Relaxed surfaces of FeIr4Al2B (Amm2)

Miller indices refer to the conventional cell with roughly a = 2.9 Å, b = 2.9 Å, c = 23.8 Å. A slab's termination, or an adsorbate's site, needn't be the most stable one. Unless it was free, the lattice is the bulk crystal's, which may come from another functional.

A (017) slab (10 Al, 5 B, 5 Fe and 20 Ir atoms, net moment 20.6 μB), relaxed in r2SCAN with the first 11 atoms held:
40
Lattice="2.8659 0 0 0 15.9998 0 0 0 24.3079" pbc="T T F"
Al 0 9.877 10.291
Ir 1.433 12.004 10.421
B 0 15.086 11.645
Al 0 3.057 12.138
Ir 1.433 0.742 12.163
Ir 1.433 5.164 12.285
Fe 0 7.391 12.334
Ir 1.433 9.596 12.4
Al 0 11.72 12.533
Ir 1.433 13.847 12.663
B 0 0.929 13.887
Al 0 15.249 7.437
B 0 11.432 7.5
Fe 0 3.483 7.783
Ir 1.433 13.046 7.778
Ir 1.433 1.301 7.9
Al 0 7.789 7.927
Ir 1.433 5.67 8.089
Ir 1.433 10.02 8.126
B 0 13.266 9.407
Al 0 1.163 9.9
Ir 1.433 3.31 10.016
Ir 1.433 14.918 9.971
Fe 0 5.518 10.121
Ir 1.433 7.745 10.163
Ir 1.433 2.595 14.161
Al 0 4.87 14.406
Ir 1.433 7.056 14.508
Fe 0 9.3 14.559
Ir 1.433 11.512 14.684
Al 0 13.698 14.792
Ir 1.433 15.852 14.992
Ir 1.433 4.823 16.491
Ir 1.433 9.204 16.589
Al 0 7.071 16.724
Ir 1.433 13.562 16.826
Ir 1.433 1.907 16.889
Fe 0 11.38 16.902
B 0 3.348 16.952
Al 0 15.695 17.217

A (015) slab (10 Al, 5 B, 5 Fe and 20 Ir atoms, net moment 20.2 μB), relaxed in r2SCAN with the first 13 atoms held:
40
Lattice="2.8659 0 0 0 14.3338 0 0 0 26.4241" pbc="T T F"
Ir 1.433 8.115 11.359
Fe 0 10.306 11.755
Ir 1.433 12.474 12.166
B 0 3.681 12.279
Al 0 0.217 12.629
Ir 1.433 5.235 13.049
Ir 1.433 2.297 13.091
Al 0 7.526 13.387
Ir 1.433 9.584 13.862
Fe 0 11.775 14.258
Ir 1.433 13.943 14.669
B 0 5.15 14.782
Al 0 1.686 15.132
Ir 1.433 9.443 7.345
Al 0 11.473 7.489
B 0 0.754 7.613
Ir 1.433 13.588 7.983
Ir 1.433 2.253 8.212
Al 0 4.467 8.168
Ir 1.433 6.417 8.911
Fe 0 8.589 9.186
Ir 1.433 10.883 9.687
B 0 2.17 9.862
Al 0 12.988 10.055
Ir 1.433 0.735 10.638
Ir 1.433 3.76 10.609
Al 0 6.011 10.881
Ir 1.433 6.723 15.323
Ir 1.433 3.826 15.646
Al 0 8.946 15.868
Ir 1.433 11.035 16.333
Fe 0 13.357 16.834
Ir 1.433 1.352 17.213
Al 0 3.352 17.847
Ir 1.433 5.5 17.881
Ir 1.433 8.385 17.885
B 0 6.883 18.22
Al 0 10.426 18.506
Ir 1.433 12.459 18.735
Fe 0 0.207 18.965

A (108) slab (10 Al, 5 B, 5 Fe and 20 Ir atoms, net moment 20.8 μB), relaxed in r2SCAN with the first 8 atoms held:
40
Lattice="2.9022 0 0 1.4511 16.8592 0 0 0 23.1303" pbc="T T F"
B 2.902 0.467 11.363
Ir 2.902 2.617 11.403
Al 1.451 4.736 11.414
Ir 2.902 6.852 11.421
Fe 1.451 9.045 11.5
Ir 2.902 11.258 11.599
Al 1.451 13.357 11.591
Ir 2.902 15.655 11.767
B 2.902 4.509 7.154
Al 1.451 8.84 7.174
Fe 1.451 13.241 7.242
Al 2.902 0.664 7.261
Ir 2.902 6.539 7.314
Ir 2.902 11.017 7.36
Ir 2.902 15.425 7.501
Ir 1.451 2.862 7.656
B 2.902 2.498 9.247
Al 1.451 6.842 9.298
Ir 2.902 4.659 9.363
Ir 2.902 8.97 9.375
Fe 1.451 11.16 9.383
Ir 2.902 13.328 9.487
Al 1.451 15.451 9.495
Ir 1.451 0.8 9.703
Ir 2.902 0.563 13.501
Al 1.451 2.662 13.535
B 1.451 15.234 13.482
Ir 2.902 4.803 13.562
Fe 1.451 6.956 13.605
Ir 2.902 9.139 13.643
Al 1.451 11.253 13.678
Ir 2.902 13.551 13.697
Ir 1.451 15.163 15.49
Ir 2.902 2.676 15.555
Ir 2.902 7.025 15.63
Al 1.451 0.485 15.668
Ir 2.902 11.529 15.686
Fe 1.451 4.832 15.791
B 1.451 13.1 15.822
Al 1.451 9.186 15.862

A (001) slab (4 Al, 2 B, 2 Fe and 8 Ir atoms, net moment 8.3 μB), relaxed in r2SCAN with the first 6 atoms held:
16
Lattice="4.0788 0 0 0.0513 4.0784 0 0 0 26.6819" pbc="T T F"
Ir 3.072 1.02 11.519
Ir 1.058 3.059 11.519
Al 1.033 1.02 13.08
Al 3.098 3.059 13.08
Ir 3.072 1.02 14.637
Ir 1.058 3.059 14.637
Al 4.125 4.073 7.511
Ir 4.1 2.034 8.975
Ir 2.086 4.074 8.975
B 2.06 2.034 9.859
B 4.126 4.074 9.928
Fe 3.097 3.059 16.241
Fe 1.032 1.019 16.319
Ir 3.071 1.019 17.82
Ir 1.057 3.058 17.82
Al 3.098 3.059 19.186
